Relaxed structures: P63/mmc Zn(0001) on P-62m Pd2Si(10-10)

15 cells of Zn(0001) on 4 of Pd2Si(10-10), with [25-70] along [1-216]; the film is strained by +2.3% and −1.6% in the plane and −1.1% along its normal. The learned potential PET-MAD placed the film on the substrate, for up to three pairs of terminations. DFT then relaxed up to 6 Å on each side of the interface, with the rest of the substrate held and the rest of the film rigid, and the same atoms of each slab alone.

The interface (Pd72Si36Zn75), relaxed in r2SCAN+rVV10:
183
Lattice="6.9835 6.4656 0 -6.9835 6.4656 0 0 0 40.32" pbc="T T F"
Pd -3.495 4.78 6.95
Pd -0.003 4.78 6.95
Pd 3.488 4.78 6.95
Pd -0.003 11.245 6.95
Si -1.747 3.169 7.21
Si 1.745 3.169 7.21
Si -1.747 9.635 7.21
Si 1.745 9.635 7.21
Pd -5.24 7.233 7.425
Pd -1.748 7.233 7.425
Pd 1.743 7.233 7.425
Pd 5.235 7.233 7.425
Pd -0.001 2.493 8.913
Si -3.494 6.455 8.893
Si -0.002 6.455 8.893
Si 3.489 6.455 8.893
Pd -3.493 8.958 8.913
Pd -0.001 8.958 8.913
Pd 3.49 8.958 8.913
Si -0.002 12.921 8.893
Pd -1.748 4.771 9.08
Pd 1.744 4.771 9.08
Pd -1.748 11.237 9.08
Pd 1.744 11.237 9.08
Pd -5.239 7.324 10.427
Pd -1.748 7.324 10.427
Pd 1.744 7.324 10.427
Pd 5.236 7.324 10.427
Si -1.738 3.208 10.851
Si 1.753 3.208 10.851
Si -1.738 9.674 10.851
Si 1.753 9.674 10.851
Pd -3.492 5.247 11.219
Pd -0.001 5.247 11.219
Pd 3.491 5.247 11.219
Pd -0.001 11.713 11.219
Pd 0 1.961 12.343
Pd -3.492 8.427 12.343
Pd 0 8.426 12.343
Pd 3.492 8.426 12.343
Si -5.238 6.466 12.68
Si -1.746 6.466 12.68
Si 1.746 6.466 12.68
Si 5.238 6.466 12.68
Pd -1.746 4.089 13.063
Pd 1.746 4.089 13.063
Pd -1.746 10.555 13.063
Pd 1.746 10.555 13.063
Si -3.492 3.233 14.546
Si 0 3.233 14.546
Si 3.492 3.233 14.546
Pd -3.492 5.777 14.546
Pd 0 5.777 14.546
Pd 3.492 5.777 14.546
Pd -5.238 7.986 14.546
Pd -1.746 7.986 14.546
Pd 1.746 7.986 14.546
Pd 5.238 7.986 14.546
Si 0 9.698 14.546
Pd 0 12.242 14.546
Pd -1.746 4.089 16.029
Pd 1.746 4.089 16.029
Pd -1.746 10.555 16.029
Pd 1.746 10.555 16.029
Si -5.238 6.466 16.413
Si -1.746 6.466 16.413
Si 1.746 6.466 16.413
Si 5.238 6.466 16.413
Pd 0 1.961 16.749
Pd -3.492 8.427 16.749
Pd 0 8.426 16.749
Pd 3.492 8.426 16.749
Pd 0.005 5.339 17.846
Pd -3.502 5.309 17.859
Pd 3.479 5.297 17.871
Pd 0.018 11.742 17.88
Si -1.764 3.216 18.214
Si 1.762 3.234 18.223
Si -1.745 9.685 18.223
Si 1.746 9.698 18.231
Pd -5.216 7.344 18.685
Pd 5.223 7.335 18.683
Pd -1.757 7.368 18.709
Pd 1.751 7.364 18.7
Pd -1.758 4.795 19.975
Pd 1.733 4.8 20.021
Pd -1.75 11.211 20.02
Pd 0.011 2.512 20.083
Pd 1.773 11.22 20.067
Si 0.013 12.88 20.104
Si -3.504 6.478 20.223
Si -0.001 6.494 20.191
Si 3.498 6.46 20.208
Pd -3.517 8.947 20.222
Pd 3.481 8.937 20.206
Pd 0.02 8.956 20.261
Si -1.745 3.153 21.715
Pd 5.372 7.213 21.728
Si 1.72 3.199 21.803
Pd -5.379 7.241 21.781
Pd -1.744 7.239 21.828
Pd 1.762 7.233 21.837
Si -1.769 9.611 21.88
Si 1.781 9.628 21.939
Pd -3.409 4.871 22.224
Pd -0.074 4.879 22.179
Pd 3.497 4.854 22.188
Pd -0.03 11.227 22.239
Zn 0.009 2.109 23.45
Zn 0.122 7.044 23.899
Zn -4.32 7.079 24.117
Zn -2.286 3.262 24.221
Zn 2.592 3.255 24.216
Zn -2.053 5.81 24.185
Zn 2.391 5.855 24.226
Zn 4.732 7.153 24.239
Zn -2.127 8.387 24.241
Zn 2.397 8.378 24.204
Zn -2.014 11.056 24.228
Zn -4.697 4.523 24.324
Zn 0.128 9.652 24.296
Zn 0.211 12.641 24.292
Zn 0.206 4.399 24.599
Zn 1.665 1.961 26.404
Zn -0.594 8.383 26.437
Zn 3.989 8.41 26.434
Zn -0.63 0.676 26.506
Zn -2.948 4.546 26.512
Zn 1.774 4.508 26.529
Zn -0.635 5.836 26.508
Zn 4.048 5.821 26.463
Zn -5.27 5.873 26.474
Zn -2.948 7.12 26.464
Zn 1.687 7.088 26.494
Zn -2.9 9.691 26.479
Zn 1.7 9.702 26.497
Zn -0.606 11.019 26.524
Zn -0.678 3.185 26.557
Zn 0.145 1.942 28.72
Zn -2.182 3.235 28.72
Zn 2.473 3.235 28.72
Zn -4.51 4.528 28.72
Zn 0.145 4.528 28.72
Zn 4.801 4.528 28.72
Zn -2.183 5.821 28.72
Zn 2.473 5.821 28.72
Zn -4.51 7.114 28.72
Zn 0.145 7.114 28.72
Zn 4.801 7.114 28.72
Zn -2.183 8.407 28.72
Zn 2.473 8.407 28.72
Zn 0.145 9.7 28.72
Zn 0.145 12.287 28.72
Zn -0.613 0.649 30.999
Zn 1.715 1.942 30.999
Zn -0.613 3.235 30.999
Zn -2.941 4.529 30.999
Zn 1.715 4.528 30.999
Zn -5.268 5.822 30.999
Zn -0.613 5.822 30.999
Zn 4.043 5.822 30.999
Zn -2.941 7.115 30.999
Zn 1.715 7.115 30.999
Zn -0.613 8.408 30.999
Zn 4.043 8.408 30.999
Zn -2.941 9.701 30.999
Zn 1.715 9.701 30.999
Zn -0.613 10.994 30.999
Zn 0.154 1.943 33.365
Zn -2.173 3.236 33.365
Zn 2.482 3.236 33.365
Zn -4.501 4.529 33.365
Zn 0.154 4.529 33.365
Zn 4.81 4.529 33.365
Zn -2.173 5.822 33.365
Zn 2.482 5.822 33.365
Zn -4.501 7.115 33.365
Zn 0.154 7.115 33.365
Zn 4.81 7.115 33.365
Zn -2.174 8.408 33.365
Zn 2.482 8.408 33.365
Zn 0.154 9.701 33.365
Zn 0.154 12.288 33.365

The strained slab of P63/mmc Zn(0001) alone (Zn75), relaxed in r2SCAN+rVV10:
75
Lattice="6.9835 6.4656 0 -6.9835 6.4656 0 0 0 22.4" pbc="T T F"
Zn 0.114 1.927 6.638
Zn -2.214 3.221 6.638
Zn 2.442 3.221 6.638
Zn -4.542 4.514 6.638
Zn 0.114 4.514 6.638
Zn 4.769 4.514 6.638
Zn -2.214 5.807 6.638
Zn 2.442 5.807 6.638
Zn -4.542 7.1 6.638
Zn 0.114 7.1 6.638
Zn 4.769 7.1 6.638
Zn -2.214 8.393 6.638
Zn 2.442 8.393 6.638
Zn 0.114 9.686 6.638
Zn 0.114 12.273 6.638
Zn -0.637 0.634 8.962
Zn 1.69 1.928 8.962
Zn -0.637 3.221 8.962
Zn -2.965 4.514 8.962
Zn 1.69 4.514 8.962
Zn -5.293 5.807 8.962
Zn -0.637 5.807 8.962
Zn 4.018 5.807 8.962
Zn -2.965 7.1 8.962
Zn 1.69 7.1 8.962
Zn -0.638 8.393 8.962
Zn 4.018 8.393 8.962
Zn -2.965 9.686 8.962
Zn 1.69 9.686 8.962
Zn -0.637 10.979 8.962
Zn 0.125 1.927 11.195
Zn -2.203 3.22 11.195
Zn 2.453 3.22 11.195
Zn -4.531 4.514 11.195
Zn 0.125 4.514 11.195
Zn 4.78 4.514 11.195
Zn -2.203 5.807 11.195
Zn 2.453 5.807 11.195
Zn -4.531 7.1 11.195
Zn 0.125 7.1 11.195
Zn 4.78 7.1 11.195
Zn -2.203 8.393 11.195
Zn 2.453 8.393 11.195
Zn 0.125 9.686 11.195
Zn 0.125 12.272 11.195
Zn -0.633 0.635 13.474
Zn 1.694 1.928 13.474
Zn -0.633 3.221 13.474
Zn -2.961 4.514 13.474
Zn 1.694 4.514 13.474
Zn -5.289 5.807 13.474
Zn -0.634 5.807 13.474
Zn 4.022 5.807 13.474
Zn -2.961 7.1 13.474
Zn 1.694 7.1 13.474
Zn -0.633 8.394 13.474
Zn 4.022 8.394 13.474
Zn -2.961 9.687 13.474
Zn 1.694 9.687 13.474
Zn -0.633 10.98 13.474
Zn 0.134 1.929 15.84
Zn -2.194 3.222 15.84
Zn 2.462 3.222 15.84
Zn -4.522 4.515 15.84
Zn 0.134 4.515 15.84
Zn 4.789 4.515 15.84
Zn -2.194 5.808 15.84
Zn 2.461 5.808 15.84
Zn -4.522 7.101 15.84
Zn 0.134 7.101 15.84
Zn 4.789 7.101 15.84
Zn -2.194 8.394 15.84
Zn 2.461 8.394 15.84
Zn 0.134 9.687 15.84
Zn 0.134 12.274 15.84

The interface (Pd72Si36Zn75), relaxed in r2SCAN+rVV10:
183
Lattice="6.9835 6.4656 0 -6.9835 6.4656 0 0 0 40.32" pbc="T T F"
Pd -1.746 1.715 6.937
Pd 1.746 1.715 6.937
Pd -1.746 8.18 6.937
Pd 1.746 8.18 6.937
Si -3.49 3.35 6.999
Si 0.001 3.35 6.999
Si 3.493 3.35 6.999
Si 0.001 9.816 6.999
Pd -3.49 5.903 7.261
Pd 0.002 5.903 7.261
Pd 3.494 5.903 7.261
Pd 0.002 12.369 7.261
Pd -1.746 4.128 8.438
Pd 1.746 4.128 8.438
Pd -1.746 10.594 8.438
Pd 1.746 10.594 8.438
Si -5.236 6.555 8.773
Si -1.744 6.555 8.773
Si 1.748 6.555 8.773
Si 5.239 6.555 8.773
Pd 0 2.016 9.186
Pd -3.492 8.481 9.186
Pd 0 8.481 9.186
Pd 3.491 8.481 9.186
Pd -3.491 5.158 10.367
Pd 0 5.158 10.367
Pd 3.492 5.158 10.367
Pd 0 11.624 10.367
Si -1.742 3.237 10.687
Si 1.749 3.237 10.687
Si -1.742 9.702 10.687
Si 1.749 9.702 10.687
Pd -5.238 7.308 11.043
Pd -1.746 7.308 11.043
Pd 1.746 7.308 11.043
Pd 5.237 7.308 11.043
Si 0 0 12.533
Pd 0 2.544 12.533
Pd -1.746 4.753 12.533
Pd 1.746 4.753 12.533
Si -3.492 6.466 12.533
Si 0 6.466 12.533
Si 3.492 6.466 12.533
Pd -3.492 9.009 12.533
Pd 0 9.009 12.533
Pd 3.492 9.009 12.533
Pd -1.746 11.219 12.533
Pd 1.746 11.219 12.533
Pd -5.238 7.322 14.016
Pd -1.746 7.322 14.016
Pd 1.746 7.322 14.016
Pd 5.238 7.322 14.016
Si -1.746 3.233 14.399
Si 1.746 3.233 14.399
Si -1.746 9.698 14.399
Si 1.746 9.698 14.399
Pd -3.492 5.194 14.736
Pd 0 5.194 14.736
Pd 3.492 5.194 14.736
Pd 0 11.659 14.736
Pd 0 1.961 15.929
Pd -3.492 8.427 15.929
Pd 0 8.426 15.929
Pd 3.492 8.426 15.929
Si -5.238 6.466 16.266
Si -1.746 6.466 16.266
Si 1.746 6.466 16.266
Si 5.238 6.466 16.266
Pd -1.746 4.089 16.649
Pd 1.746 4.089 16.649
Pd -1.746 10.555 16.649
Pd 1.746 10.555 16.649
Si -3.492 3.243 18.143
Si 0.001 3.234 18.123
Si 3.49 3.248 18.111
Pd 0.002 5.773 18.126
Pd 3.491 5.77 18.11
Pd -5.25 7.998 18.106
Pd -1.742 7.989 18.094
Pd 1.738 7.998 18.113
Pd 5.245 8.008 18.126
Si -0.005 9.685 18.097
Pd -0.003 12.246 18.07
Pd -3.493 5.756 18.15
Pd 1.712 4.089 19.631
Pd 1.695 10.549 19.617
Pd -1.706 10.568 19.608
Pd -1.7 4.091 19.65
Si -5.24 6.426 19.943
Si -1.802 6.433 19.983
Si 1.762 6.432 19.957
Si 5.217 6.45 19.952
Pd -3.473 8.387 20.224
Pd -0.053 8.243 20.308
Pd 3.465 8.39 20.299
Pd 0.027 1.795 20.362
Pd 3.478 4.856 21.721
Si -1.733 9.551 21.746
Pd 0.028 11.477 21.724
Si -1.722 2.94 21.758
Si 1.923 3.008 21.773
Pd -3.496 4.576 21.825
Si 1.507 9.518 21.76
Pd 0.047 4.589 21.926
Pd -4.994 7.118 22.178
Pd 5.058 7.105 22.211
Pd -2.014 7.202 22.229
Pd 1.813 7.168 22.195
Zn 5.315 5.12 23.781
Zn 3.113 9.27 23.799
Zn -1.656 4.32 23.941
Zn -6.665 6.696 23.946
Zn 0.713 2.829 24.012
Zn -3.969 5.559 24.129
Zn 0.741 10.61 24.133
Zn 3.028 4.094 24.203
Zn 0.861 5.544 24.154
Zn 3.289 6.675 24.186
Zn -3.846 8.035 24.246
Zn -1.531 9.15 24.235
Zn 0.805 8.072 24.338
Zn -1.593 1.768 24.448
Zn -1.413 6.688 24.567
Zn -2.252 10.633 26.348
Zn 2.33 10.606 26.321
Zn 0.077 1.568 26.387
Zn 2.339 2.865 26.434
Zn 0.026 4.156 26.387
Zn 2.404 5.443 26.424
Zn 0.031 11.936 26.407
Zn -2.322 2.918 26.503
Zn -2.347 5.42 26.482
Zn -4.649 6.725 26.452
Zn 0.131 6.734 26.542
Zn 4.722 6.725 26.478
Zn -2.334 8.048 26.548
Zn 2.444 8.053 26.453
Zn 0.041 9.338 26.455
Zn -1.522 1.57 28.681
Zn 0.805 2.863 28.681
Zn -1.522 4.156 28.681
Zn 3.133 4.156 28.681
Zn -3.85 5.449 28.681
Zn 0.805 5.449 28.681
Zn 5.461 5.449 28.681
Zn -6.178 6.742 28.681
Zn -1.522 6.742 28.681
Zn 3.133 6.742 28.681
Zn -3.85 8.036 28.681
Zn 0.805 8.036 28.681
Zn -1.522 9.329 28.681
Zn 3.133 9.329 28.681
Zn 0.805 10.622 28.681
Zn 0.047 1.571 30.961
Zn -2.28 2.864 30.961
Zn 2.375 2.864 30.961
Zn 0.047 4.157 30.961
Zn -2.28 5.45 30.961
Zn 2.375 5.45 30.961
Zn -4.608 6.743 30.961
Zn 0.047 6.743 30.961
Zn 4.703 6.743 30.961
Zn -2.28 8.036 30.961
Zn 2.375 8.036 30.961
Zn 0.047 9.329 30.961
Zn -2.28 10.623 30.961
Zn 2.375 10.623 30.961
Zn 0.047 11.916 30.961
Zn -1.513 1.571 33.326
Zn 0.814 2.864 33.326
Zn -1.513 4.157 33.326
Zn 3.142 4.157 33.326
Zn -3.841 5.451 33.326
Zn 0.815 5.451 33.326
Zn 5.47 5.451 33.326
Zn -6.169 6.744 33.326
Zn -1.513 6.744 33.326
Zn 3.142 6.744 33.326
Zn -3.841 8.037 33.326
Zn 0.815 8.037 33.326
Zn -1.513 9.33 33.326
Zn 3.142 9.33 33.326
Zn 0.814 10.623 33.326

The interface (Pd72Si36Zn75), relaxed in r2SCAN+rVV10:
183
Lattice="6.9835 6.4656 0 -6.9835 6.4656 0 0 0 40.32" pbc="T T F"
Pd -1.75 4.073 6.871
Pd 1.741 4.073 6.871
Pd -1.75 10.538 6.871
Pd 1.741 10.538 6.871
Si -5.237 6.448 7.29
Si -1.745 6.448 7.29
Si 1.747 6.448 7.29
Si 5.238 6.448 7.29
Pd -0.001 1.794 7.54
Pd -3.492 8.26 7.54
Pd -0.001 8.26 7.54
Pd 3.491 8.26 7.54
Pd -3.492 5.278 8.705
Pd -0.001 5.278 8.705
Pd 3.491 5.278 8.705
Pd -0.001 11.744 8.705
Si -1.74 3.245 9.007
Si 1.752 3.245 9.007
Si -1.74 9.711 9.007
Si 1.752 9.711 9.007
Pd -5.239 7.366 9.524
Pd -1.747 7.366 9.524
Pd 1.745 7.366 9.524
Pd 5.237 7.366 9.524
Pd -1.746 4.751 10.894
Pd 1.746 4.751 10.894
Pd -1.746 11.217 10.894
Pd 1.746 11.217 10.894
Pd 0 2.581 10.976
Si -3.492 6.459 10.952
Si 0 6.459 10.952
Si 3.491 6.459 10.952
Pd -3.492 9.047 10.976
Pd 0 9.047 10.976
Pd 3.491 9.047 10.976
Si 0 12.924 10.952
Pd -5.238 7.322 12.401
Pd -1.746 7.322 12.401
Pd 1.746 7.322 12.401
Pd 5.238 7.322 12.401
Si -1.746 3.233 12.785
Si 1.746 3.233 12.785
Si -1.746 9.698 12.785
Si 1.746 9.698 12.785
Pd -3.492 5.194 13.121
Pd 0 5.194 13.121
Pd 3.492 5.194 13.121
Pd 0 11.659 13.121
Pd 0 1.961 14.315
Pd -3.492 8.427 14.315
Pd 0 8.426 14.315
Pd 3.492 8.426 14.315
Si -5.238 6.466 14.651
Si -1.746 6.466 14.651
Si 1.746 6.466 14.651
Si 5.238 6.466 14.651
Pd -1.746 4.089 15.035
Pd 1.746 4.089 15.035
Pd -1.746 10.555 15.035
Pd 1.746 10.555 15.035
Si -3.492 3.233 16.518
Si 0 3.233 16.518
Si 3.492 3.233 16.518
Pd -3.492 5.777 16.518
Pd 0 5.777 16.518
Pd 3.492 5.777 16.518
Pd -5.238 7.986 16.518
Pd -1.746 7.986 16.518
Pd 1.746 7.986 16.518
Pd 5.238 7.986 16.518
Si 0 9.698 16.518
Pd 0 12.242 16.518
Pd -1.742 4.084 18.023
Pd 1.724 4.085 18.006
Pd -1.739 10.55 18.002
Pd 1.757 10.541 18.005
Si -5.262 6.447 18.338
Si 5.238 6.429 18.313
Si -1.737 6.469 18.346
Si 1.757 6.453 18.343
Pd -0.013 1.956 18.687
Pd -3.508 8.424 18.725
Pd 0.013 8.413 18.707
Pd 3.511 8.424 18.719
Pd -0.022 5.237 19.914
Pd -3.485 5.289 19.858
Pd 3.439 5.056 19.974
Pd 0.068 11.474 20.019
Si -1.735 9.747 20.246
Si -1.715 3.242 20.294
Si 1.557 3.274 20.28
Si 1.918 9.736 20.288
Pd 5.281 7.212 20.532
Pd -5.33 7.336 20.58
Pd 1.779 7.341 20.588
Pd -1.723 7.384 20.607
Pd -3.574 9.137 21.831
Pd 0.068 9.125 21.915
Si 3.499 6.444 21.988
Si -3.521 6.685 21.978
Pd 3.671 8.889 22.027
Pd -0.139 2.422 22.091
Si 0.015 6.643 22.051
Si 0.009 12.859 22.06
Pd -5.013 4.806 22.202
Pd 1.602 4.832 22.203
Pd -1.804 4.939 22.183
Pd -1.778 11.261 22.232
Zn -1.661 7.043 24.114
Zn -1.673 9.556 24.134
Zn -1.7 2.098 24.151
Zn 3.194 4.546 24.162
Zn 0.433 11.011 24.171
Zn 0.645 0.803 24.345
Zn 0.795 3.348 24.303
Zn 3.026 7.28 24.348
Zn -3.969 8.393 24.322
Zn 2.885 9.828 24.285
Zn -4.026 5.859 24.394
Zn 0.754 5.872 24.448
Zn 0.653 8.406 24.356
Zn 5.321 5.986 24.5
Zn -1.575 4.548 24.642
Zn 2.316 3.293 26.545
Zn -2.351 8.449 26.513
Zn -0.079 9.768 26.541
Zn -0.076 2.036 26.615
Zn -2.433 3.274 26.622
Zn -4.745 4.584 26.607
Zn 0.017 4.587 26.633
Zn 4.606 4.558 26.585
Zn -2.43 5.904 26.645
Zn 2.341 5.88 26.598
Zn -0.086 7.149 26.61
Zn -4.74 7.186 26.561
Zn 4.601 7.211 26.587
Zn 2.224 8.473 26.558
Zn -0.043 12.351 26.563
Zn 0.706 0.709 28.823
Zn -1.622 2.002 28.823
Zn 0.706 3.295 28.823
Zn -1.622 4.589 28.823
Zn 3.033 4.589 28.823
Zn -3.95 5.882 28.823
Zn 0.706 5.882 28.823
Zn 5.361 5.882 28.823
Zn -1.622 7.175 28.823
Zn 3.033 7.175 28.823
Zn -3.95 8.468 28.823
Zn 0.706 8.468 28.823
Zn -1.622 9.761 28.823
Zn 3.033 9.761 28.823
Zn 0.706 11.054 28.823
Zn -0.053 2.003 31.102
Zn -2.38 3.296 31.102
Zn 2.275 3.296 31.102
Zn -4.708 4.589 31.102
Zn -0.053 4.589 31.102
Zn 4.603 4.589 31.102
Zn -2.38 5.882 31.102
Zn 2.275 5.882 31.102
Zn -4.708 7.175 31.102
Zn -0.053 7.175 31.102
Zn 4.603 7.176 31.102
Zn -2.38 8.469 31.102
Zn 2.275 8.469 31.102
Zn -0.053 9.762 31.102
Zn -0.053 12.348 31.102
Zn 0.715 0.711 33.468
Zn -1.613 2.004 33.468
Zn 0.715 3.297 33.468
Zn -1.613 4.59 33.468
Zn 3.042 4.59 33.468
Zn -3.941 5.883 33.468
Zn 0.715 5.883 33.468
Zn 5.37 5.883 33.468
Zn -1.613 7.176 33.468
Zn 3.042 7.176 33.468
Zn -3.941 8.469 33.468
Zn 0.715 8.469 33.468
Zn -1.613 9.762 33.468
Zn 3.042 9.762 33.468
Zn 0.715 11.055 33.468
